Relaxed structures from a DFT study of interstitial Cl in amorphous Ga-Zn oxide (Ga:Zn = 1:2)

They can include metastable forms and reference structures, such as a clean host or a free molecule. Learned potentials proposed many of the starting structures, and made any amorphous part.

A periodic cell (ClGa24O84Zn48, charge -1), relaxed in r2SCAN:
157
Lattice="12.5613 0 0 0 12.5613 0 0 0 12.5613" pbc="T T T"
O 2.043 2.866 0.029
Zn 0.503 4.003 0.092
O 4.776 2.676 0.165
Ga 6.914 10.91 0.281
O 5.409 11.945 0.367
O 2.239 12.043 0.43
Zn 6.444 3.638 0.543
O 6.461 9.143 0.515
O 7.592 1.775 0.72
O 2.954 9.377 0.674
O 11.386 10.829 0.746
O 10.534 7.275 0.935
O 0.683 7.699 0.949
Ga 8.943 6.376 1.002
O 9.241 4.542 1.315
Zn 4.691 8.886 1.298
O 8.271 11.516 1.355
Zn 3.373 2.562 1.565
Zn 0.703 11.541 1.575
Zn 3.905 11.826 1.571
Zn 10.889 3.674 1.666
O 12.418 4.965 1.754
Ga 11.993 6.782 1.937
Ga 10.002 11.319 1.909
O 6.691 4.791 2.006
Zn 1.775 8.826 2.119
O 4.668 7.199 2.156
Ga 7.948 0.836 2.282
O 9.887 0.58 2.428
Zn 6.394 6.67 2.386
O 0.307 0.667 2.543
O 8.218 7.154 2.491
O 3.458 0.773 2.716
O 4.458 10.325 2.726
Ga 8.19 4.191 2.837
O 2.026 3.014 3.055
O 6.536 0.03 3.173
O 1.278 10.605 3.181
Ga 11.312 1.164 3.434
O 7.988 2.443 3.436
Cl 5.014 3.151 3.429
Zn 0.446 4.125 3.423
Ga 1.833 1.196 3.483
O 11.331 3.006 3.508
O 10.411 10.421 3.452
O 11.992 7.259 3.685
Zn 3.848 7.212 3.839
O 2.097 7.981 3.813
Ga 5.857 10.98 3.753
Zn 5.049 0.936 4.175
O 9.14 4.931 4.233
O 7.052 9.711 4.249
Zn 3.018 10.436 4.239
Zn 12.184 10.998 4.243
Zn 8.732 6.805 4.334
Zn 3.037 4.053 4.427
Zn 8.91 10.239 4.663
O 1.317 5.076 4.795
O 4.087 5.627 4.938
O 6.75 6.727 4.882
Ga 0.961 6.884 4.857
O 11.432 0.219 5.006
O 4.576 11.675 4.954
Zn 10.315 3.683 5.111
Zn 11.278 8.433 5.124
O 4.554 8.594 5.196
O 1.669 0.943 5.279
Ga 7.54 2.502 5.266
O 9.347 8.383 5.433
Ga 6.355 8.46 5.385
O 6.187 1.402 5.762
Ga 5.701 5.476 5.751
O 12.248 9.95 5.839
O 9.213 2.281 5.944
O 8.477 11.566 5.961
Zn 9.723 0.389 6.124
O 6.817 4.076 6.149
O 12.082 6.998 6.246
O 3.43 3.372 6.297
O 2.673 10.274 6.306
O 2.142 7.226 6.428
Ga 3.39 8.546 6.61
Zn 12.524 0.641 6.659
Ga 2.516 1.822 6.662
O 11.263 4.101 6.778
Zn 2.959 5.391 6.793
Zn 5.173 2.509 6.915
Zn 4.251 11.587 6.858
O 6.978 8.5 7.126
Ga 0.959 10.311 7.092
Ga 10.952 5.867 7.172
O 9.131 6.237 7.158
Ga 8.764 8.068 7.199
Zn 7.293 11.486 7.397
O 3.808 0.822 7.503
O 4.917 5.824 7.495
O 10.821 0.939 7.685
Zn 7.92 4.802 7.666
O 1.067 2.016 7.757
Zn 0.744 7.103 7.941
O 0.726 11.896 7.942
Zn 10.205 2.763 8.032
Zn 0.37 3.782 8.048
O 1.623 5.232 8.236
O 4.157 8.518 8.239
O 5.617 11.461 8.27
O 1.037 9.018 8.436
Zn 5.85 7.586 8.543
O 5.467 3.027 8.726
O 8.579 3.412 8.741
O 9.459 8.733 8.738
O 11.621 6.377 8.813
O 8.621 11.574 8.858
Ga 5.156 4.795 9.05
Zn 10.442 12.403 9.125
Zn 1.451 0.643 9.213
Zn 4.671 0.771 9.291
O 6.826 5.681 9.317
O 11.623 3.319 9.434
Zn 2.848 8.914 9.587
Zn 7.156 2.648 9.703
Zn 12.395 9.604 9.811
Zn 10.286 7.437 9.948
Zn 5.6 10.333 9.91
Ga 9.009 10.102 9.992
Zn 2.187 5.593 10.073
O 6.388 8.541 10.123
O 10.828 10.823 10.169
O 3.029 1.282 10.304
O 3.882 4.735 10.349
Zn 11.422 4.996 10.318
Zn 7.968 0.123 10.395
O 6.278 1.054 10.396
O 3.718 10.448 10.445
O 2.151 7.463 10.609
O 9.717 5.77 10.728
O 9.591 1.119 10.773
Zn 11.41 1.992 10.796
Ga 7.973 5.342 10.775
O 0.23 0.658 10.858
O 11.772 8.177 11.034
O 7.37 10.933 11.034
Zn 3.565 3.03 11.174
O 0.902 10.362 11.239
O 0.53 5.439 11.339
O 7.536 3.685 11.429
O 9.072 8.903 11.458
Zn 12.002 11.61 11.576
Ga 0.715 7.321 11.712
Ga 7.295 8.282 11.673
Zn 1.835 1.05 11.935
Ga 2.589 10.522 11.872
Zn 9.091 2.521 12.154
O 7.599 6.531 12.227
Zn 5.883 1.113 12.323
O 11.139 2.991 12.453
Zn 10.769 8.965 12.534

A periodic cell (ClGa24O84Zn48, charge -1), relaxed in HSE06:
157
Lattice="12.5613 0 0 0 12.5613 0 0 0 12.5613" pbc="T T T"
O 2.03 2.877 0.073
Zn 0.499 4.024 0.106
O 4.775 2.679 0.176
Ga 6.92 10.916 0.281
O 5.422 11.951 0.375
O 2.239 12.051 0.416
Zn 6.451 3.626 0.543
O 6.467 9.153 0.516
O 7.591 1.769 0.718
O 2.957 9.403 0.689
O 11.386 10.841 0.744
O 0.674 7.698 0.948
Ga 8.94 6.395 1.02
O 10.527 7.29 0.957
O 9.238 4.571 1.337
Zn 4.695 8.892 1.303
O 8.282 11.524 1.346
Zn 3.382 2.563 1.592
Zn 0.719 11.546 1.581
Zn 3.907 11.823 1.565
Zn 10.879 3.694 1.664
O 12.41 4.976 1.758
Ga 11.991 6.792 1.945
Ga 10.009 11.329 1.903
O 6.686 4.776 2.008
Zn 1.784 8.816 2.12
O 4.661 7.205 2.153
Ga 7.951 0.833 2.278
O 9.89 0.583 2.429
Zn 6.379 6.647 2.366
O 8.197 7.158 2.498
O 0.317 0.667 2.551
O 3.456 0.771 2.712
O 4.463 10.333 2.735
Ga 8.185 4.194 2.841
O 2.025 3.004 3.075
O 6.553 0.017 3.175
O 1.287 10.606 3.184
Ga 11.318 1.167 3.424
O 7.978 2.445 3.424
Cl 5.006 3.156 3.431
Zn 0.449 4.117 3.414
O 10.416 10.428 3.439
Ga 1.84 1.191 3.492
O 11.331 3.004 3.499
O 11.983 7.249 3.692
Zn 3.845 7.207 3.841
O 2.084 7.935 3.792
Ga 5.856 10.979 3.763
Zn 5.068 0.934 4.163
O 9.121 4.922 4.243
Zn 3.021 10.485 4.249
Zn 12.184 10.995 4.246
Zn 8.714 6.798 4.334
O 7.042 9.712 4.275
Zn 3.025 4.051 4.444
Zn 8.916 10.218 4.65
O 1.303 5.062 4.8
Ga 0.957 6.865 4.85
O 4.086 5.62 4.942
O 6.738 6.72 4.889
O 11.456 0.229 4.993
O 4.58 11.685 4.955
Zn 10.316 3.678 5.103
Zn 11.286 8.427 5.14
O 4.553 8.58 5.203
O 1.705 0.926 5.283
Ga 7.547 2.5 5.255
Ga 6.348 8.45 5.39
O 9.352 8.369 5.437
O 6.189 1.417 5.748
Ga 5.695 5.473 5.754
O 12.26 9.949 5.841
O 9.217 2.271 5.916
O 8.527 11.548 5.951
Zn 9.748 0.389 6.108
O 6.803 4.067 6.149
O 12.079 6.983 6.243
O 3.429 3.362 6.301
O 2.678 10.269 6.307
O 2.135 7.224 6.412
Ga 3.38 8.543 6.603
Zn 12.537 0.638 6.659
Ga 2.536 1.804 6.668
O 11.261 4.102 6.773
Zn 2.963 5.399 6.799
Zn 5.194 2.56 6.879
Zn 4.286 11.596 6.872
O 6.984 8.461 7.122
Ga 0.97 10.313 7.092
Ga 10.952 5.861 7.173
O 9.137 6.228 7.164
Ga 8.768 8.052 7.197
Zn 7.339 11.411 7.371
O 3.827 0.825 7.525
O 4.919 5.792 7.501
O 10.831 0.931 7.681
O 1.079 2.019 7.741
Zn 7.919 4.801 7.67
Zn 0.74 7.107 7.922
O 0.745 11.897 7.936
Zn 10.219 2.756 8.024
Zn 0.375 3.781 8.038
O 1.624 5.237 8.239
O 4.126 8.457 8.234
O 5.668 11.326 8.195
O 1.038 9.019 8.43
Zn 5.844 7.598 8.546
O 5.452 3.018 8.729
O 8.571 3.379 8.698
O 9.453 8.724 8.733
O 11.623 6.376 8.805
O 8.627 11.555 8.862
Ga 5.152 4.79 9.064
Zn 10.421 12.406 9.124
Zn 1.42 0.666 9.217
Zn 4.628 1.014 9.31
O 6.821 5.654 9.332
O 11.63 3.32 9.43
Zn 2.852 8.906 9.59
Zn 7.168 2.666 9.71
Zn 12.408 9.598 9.818
Zn 10.289 7.435 9.941
Zn 5.595 10.337 9.89
Ga 9.025 10.094 9.988
Zn 2.188 5.615 10.068
O 6.372 8.53 10.137
O 10.834 10.816 10.158
O 2.978 1.368 10.316
Zn 11.423 5 10.304
Zn 7.943 0.103 10.371
O 6.273 1.068 10.387
O 3.88 4.753 10.357
O 3.717 10.429 10.456
O 2.146 7.469 10.63
O 9.574 1.115 10.745
O 9.707 5.765 10.698
Zn 11.394 2.003 10.8
Ga 7.967 5.355 10.794
O 0.213 0.667 10.865
O 11.772 8.171 11.035
O 7.372 10.925 11.039
Zn 3.526 3.092 11.245
O 0.903 10.366 11.24
O 0.525 5.44 11.341
O 7.548 3.692 11.432
O 9.069 8.906 11.453
Zn 11.997 11.604 11.564
Ga 0.707 7.315 11.718
Ga 7.292 8.297 11.673
Zn 1.815 1.068 11.942
Ga 2.586 10.522 11.872
Zn 9.086 2.495 12.146
O 7.611 6.549 12.233
Zn 5.876 1.115 12.315
O 11.118 2.986 12.462
Zn 10.768 8.964 12.53
